Relaxed structures: amorphous SiO2/HfO2 with an oxide layer of 75% Be and 25% Zr

Each slab has the added oxide between SiO2 below and HfO2 above. Learned potentials melted, quenched and relaxed it. DFT then relaxed only its middle, for up to 12 steps.

A slab (Be6Hf24O106Si24Zr2), relaxed in r2SCAN:
162
Lattice="10.5 0 0 0 10.5 0 0 0 28" pbc="T T F"
O 4.816 9.271 5.293
O 5.303 1.534 5.42
O 2.946 6.941 5.517
O 7.318 10.379 5.505
O 1.127 8.597 5.608
O 5.71 4.229 5.721
Si 5.718 0.02 5.867
O 1.994 0.681 5.937
O 5.503 6.865 6.002
Si 4.252 7.87 6.009
O 0.053 6.23 6.084
O 7.854 5.862 6.219
Si 1.434 7.113 6.202
O 9.991 10.393 6.211
Si 5.011 2.874 6.302
O 3.381 3.003 6.268
O 0.699 2.908 6.377
Si 1.025 9.971 6.436
Si 8.499 0.38 6.517
O 8.59 2.023 6.494
Si 6.28 5.552 6.508
Si 2.096 2.129 6.693
Si 9.253 5.872 7.052
Si 9.8 2.844 7.224
O 5.594 0.103 7.49
O 3.852 8.416 7.476
O 9.397 4.352 7.59
O 5.571 2.79 7.846
O 1.685 7.072 7.822
O 1.512 9.627 7.966
O 8.112 10.235 7.96
O 6.005 5.307 8.109
O 2.183 1.842 8.297
O 9.069 6.907 8.315
Si 2.499 8.381 8.358
O 10.091 1.973 8.561
Si 6.66 10.375 8.672
Si 5.738 3.947 8.985
Si 0.969 1.863 9.394
Si 8.648 7.958 9.537
O 7.077 8.838 9.621
O 6.153 0.851 9.802
O 4.418 3.712 9.844
O 7.136 3.796 9.834
O 9.742 9.078 9.752
O 2.755 8.234 9.92
O 0.821 0.55 10.393
O 1.175 2.978 10.497
O 3.381 0.597 10.815
O 8.568 7.068 10.917
Be 10.12 9.993 10.872
O 2.452 5.068 10.98
O 10.223 5.01 11.062
Si 3.881 4.369 11.233
O 8.517 1.907 11.276
Si 7.635 3.284 11.289
Be 6.625 8.968 11.253
O 0.7 7.226 11.382
Si 2.103 7.961 11.39
Zr 5.097 1.307 11.513
Si 1.105 4.27 11.473
O 4.965 5.513 11.538
Si 2.004 0.39 11.581
Si 9.838 6.435 11.734
O 5.843 7.941 11.963
O 1.674 9.386 12.009
O 6.808 10.359 12.017
O 6.299 2.83 12.074
O 3.817 3.104 12.221
O 9.456 10.242 12.243
O 3.244 7.369 12.319
Si 8.196 0.707 12.37
O 8.223 4.256 12.438
Si 4.771 6.862 12.42
O 1.757 1.236 12.899
O 1.177 4.109 13.036
O 9.649 6.554 13.347
O 4.634 1.072 13.483
Be 4.123 2.641 13.717
O 7.745 1.366 13.852
O 4.957 6.413 13.956
Be 1.568 3.311 14.227
Hf 7.344 3.714 14.152
O 5.466 3.248 14.538
O 7.516 5.726 14.644
O 5.524 9.255 14.61
Zr 1.369 0.716 14.772
O 2.97 2.841 14.809
Si 8.965 6.502 14.804
Hf 6.031 0.587 14.86
O 0.393 2.472 14.935
Hf 6.157 7.48 15.03
O 1.062 9.295 15.04
O 8.317 7.973 15.251
O 8.457 3.38 15.807
Be 9.962 3.02 16.019
O 9.81 5.89 16.038
Hf 4.346 3.594 16.311
O 2.505 0.414 16.444
O 3.301 5.228 16.406
O 7.089 10.179 16.491
O 5.32 1.501 16.562
O 9.982 0.023 16.718
O 5.671 7.152 16.852
O 6.264 4.248 17.017
Hf 1.371 9.184 16.982
Hf 8.614 8.973 17.086
Be 7.717 3.575 17.277
O 10.462 2.859 17.469
O 2.739 7.941 17.562
O 10.392 8.018 17.664
O 3.466 2.875 17.954
Hf 6.48 0.767 18.097
O 7.872 2.193 18.069
Hf 2.921 6.09 18.103
Hf 9.82 6.099 18.074
O 8.053 7.317 18.111
Hf 6.456 5.935 18.177
Hf 3.086 1.051 18.252
Hf 9.79 1.29 18.28
O 8.25 4.82 18.546
O 1.216 0.082 18.69
O 1.121 5.36 18.655
O 8.213 10.2 18.745
O 4.687 10.468 18.741
O 4.646 5.338 18.825
O 2.919 1.062 20.365
O 6.415 1.059 20.366
O 9.92 1.058 20.371
O 2.921 6.312 20.373
O 6.417 6.308 20.376
O 9.916 6.308 20.375
O 2.914 3.785 20.567
O 6.415 3.784 20.567
O 9.92 3.781 20.566
O 2.915 9.037 20.57
O 6.418 9.031 20.566
O 9.916 9.032 20.562
Hf 1.167 4.897 20.86
Hf 4.666 4.898 20.86
Hf 8.169 4.898 20.858
Hf 1.166 10.148 20.852
Hf 4.668 10.146 20.853
Hf 8.166 10.147 20.852
Hf 2.916 2.309 21.952
Hf 6.415 2.311 21.95
Hf 9.917 2.312 21.953
Hf 2.916 7.562 21.957
Hf 6.418 7.56 21.957
Hf 9.917 7.564 21.954
O 1.174 1.016 22.325
O 4.668 1.016 22.325
O 8.16 1.019 22.322
O 1.173 6.269 22.329
O 4.667 6.265 22.335
O 8.169 6.268 22.331
O 1.165 3.456 22.385
O 4.663 3.456 22.381
O 8.168 3.458 22.378
O 1.162 8.709 22.379
O 4.668 8.706 22.378
O 8.168 8.71 22.378

A slab (Be6Hf24O106Si24Zr2), relaxed in r2SCAN:
162
Lattice="10.5 0 0 0 10.5 0 0 0 28" pbc="T T F"
O 3.835 1.949 5.321
O 5.42 7.312 5.32
O 4.566 9.791 5.403
O 7.179 9.641 5.481
O 4.214 4.76 5.568
O 2.009 0.063 5.754
O 0.617 8.298 5.811
O 9.753 10.49 5.813
O 0.619 5.64 5.947
O 2.869 7.014 5.859
Si 5.799 8.831 5.886
Si 3.579 0.453 5.964
Si 4.319 6.324 6.063
O 7.817 1.751 6.17
Si 3.627 3.347 6.167
Si 8.202 0.136 6.293
O 2.006 3.444 6.345
Si 0.658 9.84 6.309
Si 1.352 7.005 6.407
O 9.778 3.491 6.455
Si 0.667 4.243 6.777
Si 8.435 2.931 7.155
O 3.978 0.544 7.542
O 5.976 8.555 7.479
O 4.425 3.103 7.563
O 7.401 4.099 7.678
O 4.625 6.351 7.666
O 0.725 9.852 7.918
O 8.092 10.269 7.888
O 1.272 7.04 8.041
Si 4.677 1.736 8.401
O 0.771 4.534 8.376
O 8.822 2.155 8.522
Si 5.634 7.336 8.492
O 6.238 1.427 8.725
Si 7.788 0.97 8.936
O 6.863 6.361 8.942
Si 6.906 4.738 9.122
Si 1.402 5.822 9.123
Be 4.148 4.882 9.246
Si 0.52 9.678 9.529
O 5.445 4.327 9.586
O 2.859 5.438 9.602
O 4.709 7.971 9.674
O 3.901 1.938 9.782
O 9.634 8.998 10.049
O 0.582 0.698 10.131
O 6.996 8.802 10.109
O 7.895 4.307 10.345
O 0.432 6.242 10.317
O 8.107 0.555 10.462
O 1.65 8.869 10.479
Si 5.507 8.902 10.742
Si 8.286 9.469 10.856
O 5.108 10.447 10.956
Si 4.158 1.248 11.223
O 2.751 0.584 11.625
Si 1.198 0.934 11.604
Si 8.185 4.612 11.896
Si 0.053 6.242 11.859
O 8.96 6.05 11.99
O 0.956 2.407 12.117
Si 1.468 8.824 12.109
O 5.49 8.18 12.176
O 4.555 2.297 12.331
O 8.131 9.119 12.401
O 9.185 3.502 12.545
O 0.827 5.025 12.604
O 0.528 7.604 12.565
O 0.685 10.2 12.603
O 6.911 4.761 12.889
Si 0.241 3.57 12.959
Be 6.963 8.471 13.167
O 2.706 8.756 13.214
Be 4.202 2.492 13.767
Hf 4.528 7.983 13.978
O 6.791 7.156 14.076
O 4.22 6.121 14.21
Si 7.14 5.603 14.271
O 6.046 9.431 14.286
O 0.701 3.3 14.505
O 2.603 1.094 14.552
O 8.221 1.294 14.711
O 5.105 1.729 14.812
O 3.418 3.515 14.791
O 8.661 5.289 14.837
Be 1.281 1.877 15.007
Hf 1.876 9.754 15.077
Hf 6.579 0.51 15.234
O 0.293 0.764 15.372
Be 1.899 3.958 15.412
O 6.297 4.976 15.553
O 3.509 8.451 15.717
Hf 4.28 5.053 15.821
O 2.135 5.368 16.17
Hf 3.711 1.717 16.31
O 0.506 8.846 16.335
Zr 9.251 1.502 16.406
O 1.893 2.699 16.524
O 7.571 2.921 16.708
Hf 8.497 4.853 16.729
O 7.982 10.092 16.783
O 2.622 10.49 16.808
O 7.644 6.798 16.913
O 5.503 0.849 17.175
O 9.943 3.427 17.233
Zr 9.252 8.162 17.242
O 4.598 3.368 17.3
Be 3.861 8.086 17.295
O 10.098 6.189 17.371
O 4.42 6.393 17.406
Hf 1.538 6.303 17.834
O 5.207 8.621 17.979
O 10.412 0.978 18.091
Hf 6.321 2.909 18.203
Hf 1.035 2.79 18.339
Hf 6.218 6.787 18.277
Hf 1.26 9.957 18.258
Hf 6.584 10.044 18.329
O 2.515 8.104 18.396
O 7.161 4.793 18.573
O 1.996 4.648 18.785
O 7.618 8.313 18.829
O 10.297 8.568 18.759
O 2.355 1.296 18.864
O 7.452 1.323 18.871
O 1.117 3.015 20.433
O 6.362 3.031 20.432
O 1.12 6.518 20.434
O 6.365 6.521 20.432
O 1.113 10.024 20.427
O 6.364 10.018 20.425
O 3.641 3.025 20.631
O 8.89 3.024 20.626
O 3.644 6.522 20.628
O 8.896 6.519 20.621
O 3.641 10.023 20.62
O 8.887 10.02 20.631
Hf 2.526 1.272 20.913
Hf 7.778 1.273 20.913
Hf 2.528 4.773 20.919
Hf 7.774 4.773 20.916
Hf 2.528 8.273 20.911
Hf 7.777 8.268 20.913
Hf 5.112 3.024 22.017
Hf 10.362 3.02 22.015
Hf 5.113 6.523 22.017
Hf 10.361 6.519 22.014
Hf 5.111 10.022 22.008
Hf 10.364 10.019 22.012
O 1.155 1.268 22.387
O 3.964 1.271 22.439
O 6.404 1.274 22.38
O 9.215 1.273 22.441
O 1.155 4.768 22.389
O 3.964 4.776 22.448
O 6.406 4.775 22.391
O 9.214 4.773 22.443
O 1.155 8.275 22.381
O 3.965 8.276 22.438
O 6.405 8.273 22.384
O 9.215 8.265 22.441

A slab (Be6Hf24O106Si24Zr2), relaxed in r2SCAN:
162
Lattice="10.5 0 0 0 10.5 0 0 0 28" pbc="T T F"
O 3.696 0.195 5.308
O 1.957 2.213 5.346
O 0.95 10.071 5.395
O 6.264 9.827 5.509
O 7.103 7.134 5.682
O 8.821 9.131 5.691
Si 2.177 0.62 5.769
O 6.562 4.452 5.776
O 9.173 5.46 5.772
O 1.336 4.87 5.862
O 0.394 7.495 6.023
O 3.919 3.954 6.121
Si 7.304 8.705 6.137
Si 5.102 0.3 6.165
Si 2.313 3.588 6.212
Si 7.601 5.665 6.219
Si 10.387 9.056 6.179
O 5.554 1.892 6.285
Si 0.138 5.901 6.373
Si 5.445 3.518 6.579
O 2.238 0.575 7.377
O 4.855 10.169 7.649
O 10.259 9.547 7.722
O 2.057 3.175 7.76
O 7.612 5.646 7.841
O 6.982 8.707 7.75
O 0.058 5.784 7.988
O 5.776 3.847 8.169
Si 1.889 1.726 8.444
Si 5.565 8.991 8.515
O 4.657 7.613 8.554
O 0.335 1.472 8.841
Si 6.919 4.729 8.973
Si 10.296 10.442 9.051
O 2.309 6.312 9.269
Si 0.691 6.011 9.461
O 2.887 1.693 9.693
O 8.093 3.837 9.69
Si 3.587 7.183 9.795
O 8.894 10.358 9.838
O 6.31 5.775 10
O 5.82 9.534 10.024
O 0.889 9.771 9.997
O 0.218 4.616 10.211
O 0.031 7.178 10.344
O 3.115 8.621 10.394
Si 9.244 4.244 10.783
Si 1.919 9.375 11.117
Si 3.311 1.618 11.242
O 4.069 6.434 11.198
O 4.87 1.201 11.306
O 8.584 5.719 11.36
Si 5.772 10.349 11.437
Si 8.762 10.263 11.442
Si 6.87 5.793 11.518
Be 9.53 7.095 11.459
O 2.454 0.299 11.806
O 7.305 0.298 11.808
O 9.396 3.176 11.944
O 8.991 8.708 12.045
O 2.799 2.828 12.134
O 6.633 7.232 12.142
O 9.951 0.527 12.225
O 6.328 4.515 12.241
Be 10.118 2.019 12.497
O 1.837 6.237 12.502
O 1.327 8.85 12.516
Si 3.436 6.212 12.682
O 5.269 9.497 12.696
O 9.89 6.913 13.301
O 3.889 4.808 13.417
Be 5.526 4.509 13.524
Si 9.193 8.375 13.693
Zr 1.367 10.461 13.72
O 0.501 2.005 13.821
Si 0.817 6.209 13.765
O 3.81 7.338 13.831
Zr 5.914 7.95 13.846
O 0.695 4.621 13.988
Hf 2.565 3.285 14.116
O 3.007 1.219 14.213
O 7.808 8.384 14.438
O 6.231 5.856 14.522
O 6.085 3.407 14.569
O 10.205 9.296 14.616
O 1.371 7.077 15.009
Be 2.82 7.755 15.147
Hf 10.079 3.197 15.231
O 8.513 4.423 15.316
Si 6.914 4.62 15.338
O 2.3 9.434 15.293
O 5.114 9.139 15.444
Hf 4.035 0.374 15.7
O 3.802 3.294 15.775
Be 5.356 3.033 15.958
O 1.368 3.453 15.96
O 5.619 1.472 16.454
Hf 0.372 8.559 16.512
O 9.781 1.769 16.56
O 3.271 7.37 16.705
O 6.27 4.238 16.825
O 9.907 6.917 16.768
O 2.692 1.287 16.902
O 6.563 6.884 16.985
Hf 5.163 8.22 17.258
Hf 2.58 3.277 17.542
O 9.215 9.474 17.458
O 4.259 9.998 17.803
Be 8.031 8.601 18.029
O 6.701 9.434 18.05
O 1.049 9.874 17.98
Hf 9.838 0.796 18.233
O 3.893 4.643 18.179
O 1.246 4.825 18.16
Hf 6.138 0.85 18.335
Hf 6.638 5.555 18.406
Hf 9.968 5.895 18.444
Hf 2.804 6.27 18.401
O 8.376 4.71 18.479
Hf 2.642 0.326 18.606
O 8 1.547 18.799
O 1.179 1.925 18.875
O 1.058 7.295 18.922
O 8.173 7.299 18.932
O 4.429 1.857 18.962
O 4.604 7.211 18.964
O 2.813 0.754 20.563
O 6.318 0.754 20.563
O 9.816 0.753 20.564
O 2.821 6.005 20.563
O 6.322 6.004 20.56
O 9.818 6.003 20.562
O 2.822 3.281 20.763
O 6.324 3.282 20.76
O 9.821 3.282 20.761
O 2.821 8.533 20.757
O 6.319 8.532 20.755
O 9.821 8.531 20.758
Hf 1.07 2.17 21.049
Hf 4.573 2.171 21.048
Hf 8.071 2.169 21.049
Hf 1.071 7.42 21.045
Hf 4.57 7.42 21.043
Hf 8.07 7.42 21.042
Hf 2.822 4.755 22.15
Hf 6.324 4.759 22.148
Hf 9.821 4.755 22.149
Hf 2.819 10.007 22.148
Hf 6.319 10.004 22.147
Hf 9.819 10.006 22.148
O 1.068 0.801 22.522
O 4.567 0.802 22.519
O 8.069 0.802 22.524
O 1.071 6.051 22.518
O 4.573 6.052 22.517
O 8.07 6.055 22.52
O 1.07 3.609 22.577
O 4.574 3.612 22.574
O 8.072 3.612 22.574
O 1.069 8.86 22.57
O 4.57 8.86 22.571
O 8.068 8.861 22.567

A slab (Be6Hf24O106Si24Zr2), relaxed in r2SCAN:
162
Lattice="10.5 0 0 0 10.5 0 0 0 28" pbc="T T F"
O 8.274 3.358 5.181
O 6.327 1.685 5.262
O 5.627 4.313 5.496
O 10.084 5.055 5.59
O 4.597 10.316 5.622
O 1.891 0.118 5.721
Si 6.782 3.162 5.752
O 0.167 2.249 5.895
Si 9.652 3.538 6.036
O 1.067 7.062 6.043
O 9.786 10.264 6.021
O 9.02 7.674 6.062
O 7.184 9.766 6.124
Si 5.993 0.391 6.19
O 3.303 5.57 6.337
O 3.271 8.268 6.262
Si 3.222 9.884 6.342
Si 0.534 0.724 6.424
Si 10.114 6.482 6.4
Si 8.67 9.215 6.552
Si 4.653 4.762 6.761
Si 2.508 6.942 6.754
O 6.888 3.154 7.38
O 4.352 3.371 7.598
O 9.363 3.619 7.62
O 5.704 0.952 7.713
O 5.41 5.811 7.727
O 3.261 10.345 7.894
O 9.987 6.098 7.992
O 0.81 0.624 8.054
Si 5.638 2.513 8.187
O 8.748 9.251 8.174
O 2.224 7.022 8.347
Si 9.175 4.836 8.658
O 6.569 7.898 8.672
Si 2.168 0.381 8.943
O 7.698 5.417 8.922
Si 6.348 6.304 8.927
Si 7.771 8.792 9.361
O 2.471 1.91 9.522
O 5.799 2.679 9.729
Si 2.129 6.433 9.846
O 2.362 4.806 9.875
O 9.716 4.264 10.063
O 2.119 9.83 10.207
O 7.182 10.052 10.192
O 8.711 7.911 10.344
O 5.68 5.965 10.377
Si 2.438 3.253 10.495
O 0.737 7.003 10.494
O 4.65 9.626 10.463
O 3.302 7.305 10.562
Si 3.334 8.861 10.943
Si 10.069 7.888 11.2
Si 5.362 2.699 11.272
Si 5.959 10.174 11.256
O 1.138 3.15 11.441
O 3.79 3.096 11.377
Si 10.021 3.405 11.4
O 9.371 1.917 11.56
O 0.012 9.4 11.663
O 5.699 1.202 11.791
Si 5.965 5.479 11.921
O 6.236 3.852 11.961
Be 1.506 9.843 11.998
O 2.793 9.057 12.442
O 7.187 6.261 12.511
O 6.165 9.26 12.533
O 9.742 7.102 12.585
O 9.552 4.24 12.696
O 4.669 5.668 12.865
Hf 9.957 0.68 12.996
O 1.373 0.409 13.162
Be 8.439 6.434 13.217
O 2.162 6.013 13.3
Be 5.694 9.705 13.852
Si 3.575 5.688 14.029
Hf 0.477 6.559 14.127
O 9.134 9.83 14.183
O 10.132 2.06 14.507
Hf 9.13 3.969 14.627
O 8.903 5.989 14.637
O 1.193 8.231 14.679
O 4.387 9.935 14.682
Hf 2.315 9.869 14.774
O 3.327 4.322 14.92
O 6.749 10.212 14.928
O 7.423 3.048 15.053
O 0.58 4.732 15.111
O 3.988 6.825 15.158
Be 1.924 4.153 15.437
Si 8.246 9.988 15.49
O 2.46 1.46 15.689
Be 5.443 10.335 15.794
O 0.78 10.321 16.259
O 8.694 0.797 16.437
Hf 0.401 1.749 16.401
O 5.438 1.187 16.651
O 8.272 8.866 16.7
O 2.766 9.042 16.68
O 9.217 3.419 16.848
Zr 3.735 2.436 16.93
Hf 7.185 2.504 16.906
O 1.837 3.504 16.917
O 5.443 3.704 16.904
Zr 4.17 7.664 16.925
O 5.639 9.165 16.949
Be 6.931 8.212 17.524
O 6.142 6.748 17.625
O 0.275 5.968 17.979
O 3.539 6.064 18.017
Hf 1.786 10.004 18.218
O 3.49 0.937 18.311
O 0.178 0.989 18.314
Hf 9.313 4.726 18.378
Hf 1.898 4.905 18.433
Hf 5.407 5.02 18.379
Hf 8.942 10.183 18.358
O 7.223 0.99 18.518
Hf 5.352 10.451 18.5
O 7.279 3.984 18.671
O 3.719 3.665 18.833
O 3.83 8.901 18.907
O 7.245 8.898 18.924
O 0.163 8.957 18.854
O 0.277 3.63 18.981
O 1.98 4.842 20.513
O 5.482 4.846 20.515
O 8.973 4.846 20.515
O 1.98 10.091 20.508
O 5.481 10.094 20.51
O 8.972 10.095 20.51
O 1.984 2.315 20.704
O 5.485 2.318 20.71
O 8.983 2.319 20.707
O 1.983 7.565 20.706
O 5.483 7.567 20.71
O 8.982 7.568 20.708
Hf 0.234 3.431 20.996
Hf 3.734 3.431 20.995
Hf 7.233 3.436 20.998
Hf 0.233 8.679 20.992
Hf 3.735 8.68 20.993
Hf 7.232 8.685 20.996
Hf 1.984 0.843 22.091
Hf 5.484 0.845 22.095
Hf 8.982 0.846 22.094
Hf 1.983 6.094 22.096
Hf 5.484 6.095 22.099
Hf 8.982 6.096 22.099
O 0.235 1.991 22.52
O 3.733 1.99 22.521
O 7.234 1.992 22.522
O 0.232 4.8 22.467
O 3.733 4.8 22.469
O 7.231 4.802 22.477
O 0.234 7.242 22.521
O 3.732 7.242 22.523
O 7.234 7.244 22.524
O 0.231 10.05 22.461
O 3.732 10.049 22.464
O 7.231 10.051 22.471

A slab (Be6Hf24O106Si24Zr2), relaxed in r2SCAN:
162
Lattice="10.5 0 0 0 10.5 0 0 0 28" pbc="T T F"
O 10.432 10.447 5.07
O 2.629 0.649 5.171
O 0.204 5.222 5.168
O 7.85 9.579 5.193
O 0.784 2.546 5.349
O 2.8 4.302 5.288
O 5.471 4.987 5.4
O 8.093 5.905 5.359
O 9.876 7.841 5.522
O 6.049 7.687 5.553
O 5.212 10.276 5.567
Si 1.084 0.961 5.652
Si 1.238 4.073 5.749
Si 9.383 9.387 5.763
O 4.524 2.376 5.883
Si 6.55 6.152 5.866
Si 9.622 6.257 5.869
Si 4.026 0.804 6.04
Si 4.257 4.004 5.983
Si 6.425 9.243 5.951
O 1.032 0.646 7.239
O 1.184 4.244 7.361
O 9.28 9.691 7.368
O 4.113 4.438 7.54
O 6.723 6.075 7.461
O 9.85 6.064 7.487
O 3.598 0.367 7.573
O 6.734 9.429 7.553
Si 8.024 10.09 8.317
Si 2.177 0.593 8.362
O 7.815 1.216 8.407
Si 0.467 5.274 8.381
O 5.628 2.714 8.687
O 1.643 6.42 8.698
O 2.054 9.36 8.723
Si 4.724 4.031 8.969
Si 6.563 6.325 9.028
Si 1.611 7.94 9.334
Si 6.996 2.204 9.446
O 10.48 8.047 9.45
O 5.865 4.99 9.566
O 10.401 4.538 9.683
O 5.614 7.47 9.715
O 1.858 1.255 9.758
O 8.047 3.394 9.847
O 8.007 6.521 9.753
O 8.245 9.491 9.781
O 3.512 4.085 10.048
Si 9.623 8.939 10.408
Si 9.286 3.981 10.704
O 6.5 1.527 10.84
O 2.336 7.836 10.779
Be 1.481 0.293 10.924
O 10.421 10.129 11.157
Si 5.359 7.258 11.328
Si 8.208 6.652 11.37
Si 3.434 4.771 11.524
O 9.86 2.806 11.654
O 8.915 5.228 11.747
O 4.613 5.876 11.699
O 9.116 8.002 11.671
O 4.592 8.538 11.905
O 2.458 10.217 11.921
Si 2.96 8.72 12.009
O 6.803 7.002 12.062
O 2.153 5.475 12.151
Si 6.68 1.636 12.456
O 3.759 3.558 12.594
O 8.105 0.978 12.825
O 6.434 3.164 13.008
Hf 9.454 9.989 13.118
Si 10.243 2.436 13.189
O 5.581 0.698 13.262
Be 2.599 6.271 13.426
O 2.581 7.936 13.41
O 0.201 0.957 13.533
Be 2.568 3.224 13.538
O 1.027 3.423 13.521
O 0.015 8.542 13.986
O 9.2 3.102 14.287
Zr 5.106 3.933 14.319
O 8.138 9.01 14.322
Be 1.313 7.915 14.415
O 3.789 5.641 14.507
O 8.861 6.269 14.477
Zr 10.304 4.922 14.587
O 1.327 6.252 14.554
Be 9.247 7.89 14.699
Si 5.338 0.714 14.848
O 3.325 2.912 14.843
O 3.907 0.118 15.265
O 5.731 2.206 15.448
Be 7.172 9.131 15.449
O 6.371 10.412 15.874
O 6.555 4.638 15.999
O 1.571 8.14 16.088
O 9.23 0.949 16.206
O 1.301 4.317 16.244
Hf 2.691 6.126 16.204
O 6.768 7.839 16.226
Hf 8.341 2.635 16.254
O 9.424 7.725 16.292
O 9.254 4.538 16.353
O 1.734 0.929 16.618
Hf 8.044 6.249 16.584
Hf 2.841 9.624 16.658
Hf 2.745 2.744 16.753
O 3.921 7.611 16.853
O 3.86 4.644 17.056
Hf 0.022 0.82 17.797
O 6.945 2.562 17.814
Hf 5.638 4.19 17.837
Hf 0.131 7.962 17.841
Hf 5.584 8.091 17.807
Hf 5.777 0.869 17.865
O 4.346 2.329 17.934
O 4.397 9.869 17.914
O 9.571 2.684 17.95
Hf 0.127 4.478 17.977
O 1.558 6.177 18.128
O 6.632 6.109 18.214
O 9.644 9.629 18.243
O 9.373 6.187 18.272
O 1.563 2.861 18.393
O 1.657 9.515 18.352
O 6.862 9.707 18.371
O 5.672 7.881 19.833
O 5.673 4.502 19.907
O 0.451 0.894 19.987
O 0.482 4.498 19.996
O 0.461 7.813 20.021
O 5.781 0.948 20.112
O 3.046 4.452 20.114
O 2.969 7.913 20.055
O 2.986 0.795 20.2
Hf 2.146 2.659 20.342
Hf 6.972 9.608 20.348
O 8.241 4.152 20.404
Hf 1.939 6.114 20.36
Hf 1.857 9.61 20.424
Hf 7.182 5.979 20.531
O 8.217 8.004 20.575
O 8.292 0.52 21
Hf 7.093 2.457 21.49
Hf 4.456 7.886 21.469
Hf 9.82 4.338 21.588
Hf 4.575 4.587 21.623
Hf 9.878 7.679 21.626
Hf 4.508 0.7 21.722
Hf 10.053 1 21.721
O 3.732 2.664 21.792
O 0.816 2.663 21.867
O 0.626 6.09 21.93
O 5.804 6.416 21.905
O 5.751 9.423 21.918
O 8.686 6.03 22.049
O 3.312 6.204 21.958
O 3.201 9.547 22.031
O 0.224 9.575 22.074
O 8.903 2.61 22.43
O 6.264 3.943 22.409
O 6.034 1.39 22.729

A slab (Be6Hf24O106Si24Zr2), relaxed in r2SCAN:
162
Lattice="10.5 0 0 0 10.5 0 0 0 28" pbc="T T F"
O 8.019 7.15 5.223
O 6.321 9.27 5.329
O 5.318 6.712 5.475
O 4.869 4.063 5.616
O 8.17 0.663 5.678
Si 6.573 7.713 5.801
O 5.598 1.404 5.85
O 0.346 6.641 5.87
O 3.066 2.214 6.028
Si 6.651 0.181 6.115
O 2.818 5.676 6.122
Si 4.449 5.534 6.216
O 0.367 1.914 6.266
Si 4.62 2.615 6.348
Si 9.285 6.987 6.262
O 8.524 3.012 6.448
Si 9.27 1.555 6.544
O 1.88 10.378 6.594
Si 1.857 1.486 6.825
Si 1.638 6.504 6.872
O 9.398 8.479 6.914
O 8.886 5.684 7.144
O 2.342 7.92 7.192
O 6.735 7.722 7.421
Si 8.494 4.187 7.56
O 6.513 10.289 7.713
O 4.791 5.529 7.811
Si 1.972 9.331 7.827
O 9.37 0.597 7.867
O 4.869 2.918 7.95
Si 9.541 9.507 8.17
O 7.057 4.287 8.261
O 1.124 5.967 8.339
O 2.27 1.735 8.413
Si 6.81 8.898 8.531
O 9.59 3.572 8.588
Si 5.484 4.293 8.605
O 0.569 9.319 8.663
O 3.149 9.835 8.819
O 8.303 9.025 9.154
O 5.546 8.627 9.516
O 3.112 7.348 9.646
Si 2.748 0.917 9.717
Si 1.806 6.332 9.817
Si 3.999 8.645 9.945
O 9.729 1.504 10.171
Si 9.588 3.118 10.168
O 5.517 4.34 10.202
O 4.018 1.492 10.391
O 2.454 4.965 10.4
O 1.585 0.482 10.772
O 8.13 3.488 10.758
O 0.717 7.013 10.793
O 0.365 3.652 11.034
Si 10.477 0.539 11.212
Si 6.675 3.957 11.329
O 9.812 9.602 11.347
O 3.802 9.253 11.376
Be 4.333 2.228 11.709
Si 1.781 4.219 11.697
O 5.911 2.7 12.057
Be 8.643 9.027 12.083
O 6.967 5.22 12.243
O 2.898 3.15 12.303
O 7.116 8.973 12.379
O 10.334 1.295 12.618
O 1.43 5.418 12.735
Zr 0.458 7.172 12.813
O 4.346 1.269 13.088
Hf 3.135 9.922 13.134
O 1.626 8.605 13.252
Be 5.811 1.851 13.386
O 9.052 8.008 13.352
Be 6.323 5.515 13.546
Be 3.184 2.2 13.677
Si 7.422 8.205 13.753
O 0.718 3.399 13.932
O 2.039 1.106 13.956
Si 0.536 1.776 13.959
O 5.147 4.718 14.049
O 6.913 6.738 14.365
O 4.203 9.18 14.466
O 6.594 1.735 14.672
Si 1.038 4.617 14.987
O 2.618 5.103 14.969
O 0.19 6.035 14.959
Si 4.071 4.418 15.141
O 6.894 9.015 15.104
O 10.155 1.365 15.191
O 3.681 2.801 15.227
Be 5.305 9.245 15.491
O 0.742 3.724 16.399
Hf 6.923 1.423 16.512
O 4.597 5.158 16.549
Hf 7.183 7.281 16.471
O 8.896 8.275 16.54
O 5.143 0.063 16.591
O 5.136 7.975 16.656
O 1.708 8.31 16.661
O 8.567 5.809 16.834
O 8.612 0.356 16.899
O 1.693 0.803 17.005
Hf 3.585 1.555 17.017
Hf 10.422 6.96 16.969
Hf 10.178 1.724 17.116
O 8.291 2.87 17.092
Zr 3.292 7.037 17.135
O 1.653 5.892 17.184
O 5.477 2.549 17.461
O 3.121 3.129 18.169
Hf 1.463 4.292 18.333
Hf 8.656 4.414 18.294
O 7 8.236 18.311
Hf 8.694 9.476 18.315
Hf 1.633 9.614 18.257
Hf 4.965 4.263 18.358
Hf 5.252 9.425 18.364
O 10.46 8.368 18.511
O 3.398 8.391 18.589
O 3.551 0.38 18.736
O 10.353 3.114 18.662
O 6.768 5.175 18.713
O 6.813 0.277 18.773
O 10.366 0.361 18.766
O 3.483 5.661 18.827
O 10.274 5.677 18.751
O 1.613 4.427 20.446
O 5.109 4.429 20.448
O 8.618 4.431 20.448
O 1.608 9.678 20.44
O 5.118 9.679 20.442
O 8.613 9.681 20.441
O 1.617 1.706 20.629
O 5.111 1.707 20.634
O 8.614 1.706 20.634
O 1.614 6.953 20.639
O 5.113 6.955 20.636
O 8.611 6.955 20.637
Hf 3.363 0.589 20.92
Hf 6.863 0.59 20.922
Hf 10.365 0.587 20.921
Hf 3.363 5.836 20.931
Hf 6.862 5.839 20.928
Hf 10.363 5.837 20.931
Hf 1.616 3.171 22.027
Hf 5.112 3.172 22.029
Hf 8.616 3.172 22.027
Hf 1.613 8.422 22.025
Hf 5.114 8.424 22.025
Hf 8.613 8.427 22.026
O 10.367 2.022 22.447
O 3.359 4.462 22.404
O 6.863 4.465 22.399
O 10.368 4.465 22.405
O 3.361 9.713 22.388
O 6.865 9.719 22.397
O 10.362 9.716 22.396
O 3.363 2.019 22.454
O 6.863 2.025 22.45
O 3.365 7.273 22.457
O 6.862 7.276 22.454
O 10.361 7.275 22.454
